Relaxed point defects in Ta3FeCo8 (C2/m)

Each is one defect in a periodic cell, named by the atoms that it adds and removes. Nearby atoms may have rearranged, and its site needn't be the most stable one. Unless it was free, the lattice is the bulk crystal's, which may come from another functional.

One interstitial H atom (Co24Fe3HTa9, net moment 18.5 μB), relaxed in r2SCAN with the lattice free:
37
Lattice="4.205 -2.5941 6.3065 0.1988 -5.1814 -6.2943 8.8137 0.0034 0.0163" pbc="T T T"
Co 7.448 -5.182 -4.254
Ta 3.05 -5.182 -4.202
Co 0.858 -3.882 -4.237
Co 5.262 -3.881 -4.217
H 8.918 -5.182 -3.169
Ta 5.973 -5.185 -2.152
Ta 1.591 -2.58 -2.163
Co 3.761 -6.485 -2.138
Co 8.165 -6.485 -2.117
Co 10.389 -5.181 -2.085
Co 3.762 -3.883 -2.136
Co 8.164 -3.88 -2.119
Co 5.965 -2.593 -2.107
Co 6.614 -6.48 -0.024
Co 11.021 -6.479 -0.016
Fe 4.407 -5.185 -0.027
Ta 8.817 -5.183 -0.006
Co 2.204 -3.886 -0.036
Co 6.615 -3.891 -0.028
Ta 4.412 -2.593 -0.03
Fe 8.819 -2.591 -0.022
Co 2.209 -1.294 -0.032
Co 6.62 -1.299 -0.025
Co 2.859 -2.592 2.046
Co 7.263 -5.187 2.058
Ta 11.638 -5.172 2.111
Co 5.057 -3.889 2.077
Co 9.463 -3.887 2.088
Ta 7.234 -2.605 2.102
Co 5.063 -1.302 2.075
Co 9.474 -1.302 2.075
Co 7.973 -3.89 4.169
Co 12.38 -3.889 4.175
Co 5.766 -2.592 4.188
Ta 10.205 -2.604 4.151
Ta 4.212 -2.596 6.252
Fe 8.622 -2.594 6.273
